Relaxed surfaces of Pd3Te2 (Cmcm)

Miller indices refer to the conventional cell with roughly a = 3.9 Å, b = 12.8 Å, c = 8.0 Å. A slab's termination, or an adsorbate's site, needn't be the most stable one. Unless it was free, the lattice is the bulk crystal's, which may come from another functional.

A (110) slab with C added as an adsorbate (1 C, 18 Pd and 12 Te atoms), relaxed in r2SCAN with the first 15 atoms held:
31
Lattice="6.6781 0 0 0 7.9692 0 0 0 25.4569" pbc="T T F"
Te 6.309 3.994 6.153
Te 2.967 1.878 6.656
Pd 3.971 4.333 7.359
Pd 3.903 7.555 7.606
Pd 5.484 1.93 7.685
Pd 6.311 6.011 7.898
Pd 1.289 3.293 8.217
Pd 1.257 0.464 8.414
Te 2.202 5.88 8.572
Te 5.542 0 9.616
Te 5.542 3.985 9.616
Te 2.026 1.992 10.58
Pd 2.983 4.53 10.871
Pd 2.983 7.424 10.871
Pd 4.566 1.992 11.354
Pd 5.513 5.957 11.612
Pd 0.27 0.544 12.023
Pd 0.329 3.482 12.06
Te 1.373 5.925 12.531
Te 4.591 3.966 13.103
Te 4.49 7.91 13.122
Te 0.844 1.011 14.677
Pd 1.835 6.444 15.207
Pd 3.417 1.118 15.426
Pd 1.871 3.421 15.445
Pd 5.738 2.716 15.676
C 3.774 3.016 15.735
Pd 5.716 7.381 15.823
Pd 4.226 4.939 15.896
Te 0.116 5.04 16.687
Te 3.465 7.1 17.192

A (110) slab with O added as an adsorbate (1 O, 18 Pd and 12 Te atoms), relaxed in r2SCAN with the first 15 atoms held:
31
Lattice="6.6781 0 0 0 7.9692 0 0 0 25.4569" pbc="T T F"
Te 6.309 3.994 6.153
Te 2.967 1.878 6.656
Pd 3.971 4.333 7.359
Pd 3.903 7.555 7.606
Pd 5.484 1.93 7.685
Pd 6.311 6.011 7.898
Pd 1.289 3.293 8.217
Pd 1.257 0.464 8.414
Te 2.202 5.88 8.572
Te 5.542 0 9.616
Te 5.542 3.985 9.616
Te 2.026 1.992 10.58
Pd 2.983 4.53 10.871
Pd 2.983 7.424 10.871
Pd 4.566 1.992 11.354
Pd 5.522 6.021 11.582
Pd 0.327 3.421 12.124
Pd 0.334 0.532 12.241
Te 1.357 5.974 12.54
Te 4.524 4.031 13.091
Te 4.41 0.047 13.241
Te 1.041 2.085 14.46
Pd 2.054 4.597 14.849
Pd 2.054 7.485 14.817
Pd 3.745 2.104 14.907
Pd 5.982 0.316 15.502
Pd 5.947 3.718 15.496
Pd 4.489 5.96 15.931
O 3.872 4.002 16.069
Te 0.412 6.006 16.439
Te 3.69 0.275 16.836

A (110) slab with O added as an adsorbate (1 O, 18 Pd and 12 Te atoms), relaxed in r2SCAN with the first 15 atoms held:
31
Lattice="6.6781 0 0 0 7.9692 0 0 0 25.4569" pbc="T T F"
Te 6.309 3.994 6.153
Te 2.967 1.878 6.656
Pd 3.971 4.333 7.359
Pd 3.903 7.555 7.606
Pd 5.484 1.93 7.685
Pd 6.311 6.011 7.898
Pd 1.289 3.293 8.217
Pd 1.257 0.464 8.414
Te 2.202 5.88 8.572
Te 5.542 0 9.616
Te 5.542 3.985 9.616
Te 2.026 1.992 10.58
Pd 2.983 4.53 10.871
Pd 2.983 7.424 10.871
Pd 4.566 1.992 11.354
Pd 5.456 5.915 11.588
Pd 0.331 0.538 12.053
Pd 0.316 3.429 12.189
Te 1.317 5.964 12.427
Te 4.484 7.913 13.167
Te 4.439 3.994 13.35
Te 1.121 1.837 14.402
Pd 2.052 4.38 14.591
Pd 2.041 7.255 14.774
Pd 3.711 1.945 14.976
Pd 6.063 3.474 15.372
Pd 4.452 5.854 15.351
Pd 5.999 0.269 15.55
Te 0.311 5.801 16.171
Te 3.677 0.013 16.799
O 0.579 5.814 17.964

A (110) slab (18 Pd and 12 Te atoms), relaxed in r2SCAN with the first 10 atoms held:
30
Lattice="6.6781 0 0 0 7.9692 0 0 0 24.493" pbc="T T F"
Te 2.026 1.992 10.866
Pd 2.983 4.53 11.157
Pd 2.983 7.424 11.157
Pd 4.566 1.992 11.64
Pd 5.383 5.977 11.889
Pd 0.287 0.545 12.372
Pd 0.287 3.439 12.372
Te 1.245 5.977 12.663
Te 4.406 0 13.627
Te 4.406 3.985 13.627
Te 2.973 1.992 7.039
Pd 3.929 4.371 7.896
Pd 3.929 7.583 7.896
Pd 5.419 1.992 8.199
Pd 6.253 5.977 8.343
Pd 1.239 0.565 8.698
Pd 1.239 3.42 8.698
Te 2.161 5.977 8.866
Te 5.548 0.005 9.939
Te 5.548 3.98 9.939
Te 0.945 1.992 14.659
Pd 1.902 4.537 15.045
Pd 1.902 7.416 15.045
Pd 3.546 1.992 15.381
Pd 4.351 5.977 15.687
Pd 5.901 0.423 15.954
Pd 5.901 3.562 15.954
Te 0.241 5.977 16.624
Te 3.55 0.045 17.183
Te 3.55 3.94 17.183

A (130) slab (24 Pd and 16 Te atoms), relaxed in r2SCAN:
40
Lattice="7.9692 0 0 0 8.6566 0 0 0 25.2002" pbc="T T F"
Te 1.992 0.407 7.495
Pd 5.977 3.993 8.119
Te 0.142 5.392 8.267
Te 3.842 5.392 8.267
Pd 0.506 2.478 8.359
Pd 3.479 2.478 8.359
Pd 4.413 8.126 8.438
Pd 7.541 8.126 8.438
Te 5.977 1.536 8.841
Pd 1.992 7.106 9.443
Pd 5.977 6.22 9.932
Te 1.992 2.865 10.52
Pd 0.563 5.134 10.984
Pd 3.422 5.134 10.984
Pd 4.546 2.052 11.226
Pd 7.408 2.052 11.226
Te 4.035 7.898 11.233
Te 7.919 7.898 11.233
Te 5.977 4.317 11.862
Pd 1.992 0.851 12.229
Pd 5.977 0.237 12.971
Te 1.992 5.427 13.338
Te 0.05 1.846 13.967
Te 3.934 1.846 13.967
Pd 0.561 7.693 13.974
Pd 3.424 7.693 13.974
Pd 4.548 4.61 14.216
Pd 7.406 4.61 14.216
Te 5.977 6.879 14.681
Pd 1.992 3.524 15.269
Pd 5.977 2.638 15.757
Te 1.992 8.208 16.359
Pd 0.428 1.618 16.762
Pd 3.556 1.618 16.762
Pd 4.49 7.266 16.841
Pd 7.464 7.266 16.841
Te 4.127 4.352 16.933
Te 7.827 4.352 16.933
Pd 1.992 5.752 17.081
Te 5.977 0.681 17.706

A (100) slab (36 Pd and 24 Te atoms), relaxed in r2SCAN:
60
Lattice="7.9692 0 0 0 12.7756 0 0 0 24.0173" pbc="T T F"
Te 5.977 3.447 6.854
Te 1.992 9.329 6.854
Te 0 0 7.209
Te 3.985 0 7.209
Pd 0.387 4.476 7.591
Pd 3.598 4.476 7.591
Pd 5.977 6.004 7.582
Pd 1.992 6.771 7.582
Pd 4.371 8.299 7.591
Pd 7.582 8.299 7.591
Pd 4.56 2.06 8.822
Pd 7.393 2.06 8.822
Pd 0.576 10.715 8.822
Pd 3.409 10.715 8.822
Pd 1.992 0.454 8.942
Pd 5.977 12.322 8.942
Te 1.992 3.122 9.128
Te 5.977 9.654 9.128
Te 0 6.388 9.332
Te 3.985 6.388 9.332
Te 0 0 10.827
Te 3.985 0 10.827
Te 5.977 3.262 10.913
Te 1.992 9.514 10.913
Pd 5.977 5.919 11.136
Pd 1.992 6.857 11.136
Pd 0.538 4.345 11.176
Pd 3.447 4.345 11.176
Pd 4.522 8.43 11.176
Pd 7.431 8.43 11.176
Pd 4.522 2.042 12.841
Pd 7.431 2.042 12.841
Pd 0.538 10.733 12.841
Pd 3.447 10.733 12.841
Pd 1.992 0.469 12.881
Pd 5.977 12.306 12.881
Te 1.992 3.126 13.104
Te 5.977 9.65 13.104
Te 0 6.388 13.19
Te 3.985 6.388 13.19
Te 0 0 14.686
Te 3.985 0 14.686
Te 5.977 3.266 14.889
Te 1.992 9.509 14.889
Pd 5.977 5.934 15.075
Pd 1.992 6.841 15.075
Pd 0.576 4.328 15.195
Pd 3.409 4.328 15.195
Pd 4.56 8.448 15.195
Pd 7.393 8.448 15.195
Pd 1.992 0.384 16.435
Pd 4.371 1.912 16.426
Pd 7.582 1.912 16.426
Pd 0.387 10.864 16.426
Pd 3.598 10.864 16.426
Pd 5.977 12.392 16.435
Te 0 6.388 16.808
Te 3.985 6.388 16.808
Te 1.992 2.941 17.164
Te 5.977 9.834 17.164

A (131) slab (48 Pd and 32 Te atoms), relaxed in r2SCAN with the first 32 atoms held:
80
Lattice="8.8701 0 0 3.7392 16.5355 0 0 0 25.0945" pbc="T T F"
Pd 7.239 0.393 10.653
Pd 4.674 8.661 10.653
Pd 3.249 3.186 11.446
Pd 9.554 11.454 11.446
Te 1.094 4.839 11.53
Te 7.399 13.107 11.53
Te 4.594 0.619 11.6
Te 2.029 8.887 11.6
Te 5.529 4.667 11.671
Te 2.964 12.934 11.671
Pd 3.374 6.319 11.755
Pd 9.678 14.587 11.755
Pd 1.949 0.844 12.547
Pd 8.254 9.112 12.547
Pd 5.974 7.126 12.737
Pd 12.279 15.394 12.737
Te 8.174 1.73 12.952
Te 5.609 9.997 12.952
Pd 7.809 4.601 13.167
Pd 5.243 12.868 13.167
Pd 5.529 2.615 13.357
Pd 2.964 10.883 13.357
Pd 1.539 5.408 14.149
Pd 7.844 13.675 14.149
Te 8.254 7.06 14.233
Te 5.688 15.328 14.233
Te 2.884 2.84 14.304
Te 9.189 11.108 14.304
Te 3.819 6.888 14.375
Te 10.123 15.156 14.375
Pd 4.229 0.273 14.459
Pd 10.534 8.541 14.459
Te 8.581 6.42 6.989
Te 7.074 14.784 7.122
Te 2.869 2.984 8.135
Pd 6.287 6.678 8.243
Pd 8.444 8.695 8.217
Pd 6.798 12.362 8.193
Pd 2.389 0.428 8.309
Pd 9.537 4.453 8.32
Pd 9.168 13.739 8.25
Te 11.165 15.262 8.364
Te 4.735 10.625 8.533
Pd 4.817 14.417 8.479
Te 9.235 11.163 8.698
Te 7.29 2.6 8.815
Te 3.7 6.764 8.96
Pd 2.369 9.416 8.97
Pd 11.584 12.495 8.999
Pd 4.949 4.297 9.096
Pd 4.894 1.471 9.176
Pd 9.938 6.877 9.831
Pd 7.464 15.203 9.948
Pd 0.923 2.331 10.059
Pd 7.588 4.905 10.107
Pd 7.086 10.399 10.218
Te 7.335 7.72 10.39
Pd 5.123 12.447 10.377
Te 4.68 16.222 10.394
Pd 6.821 1.188 15.439
Pd 9.046 3.169 15.456
Te 6.437 3.997 15.537
Pd 4.287 9.285 15.462
Te 3.879 12.036 15.647
Pd 12.353 15.484 15.743
Pd 6.118 6.754 15.797
Pd 10.17 12.946 15.943
Pd 3.886 4.814 15.962
Pd 5.733 13.776 16.297
Pd 6.207 11.078 16.428
Pd 6.002 16.438 16.618
Pd 8.872 7.499 16.747
Pd 2.517 2.584 16.944
Te 1.405 5.101 16.927
Pd 8.828 10.37 16.875
Te 4.586 0.945 17.122
Te 8.933 1.139 17.235
Te 2.142 8.968 17.193
Te 6.62 8.763 17.444
Te 7.924 12.867 17.359
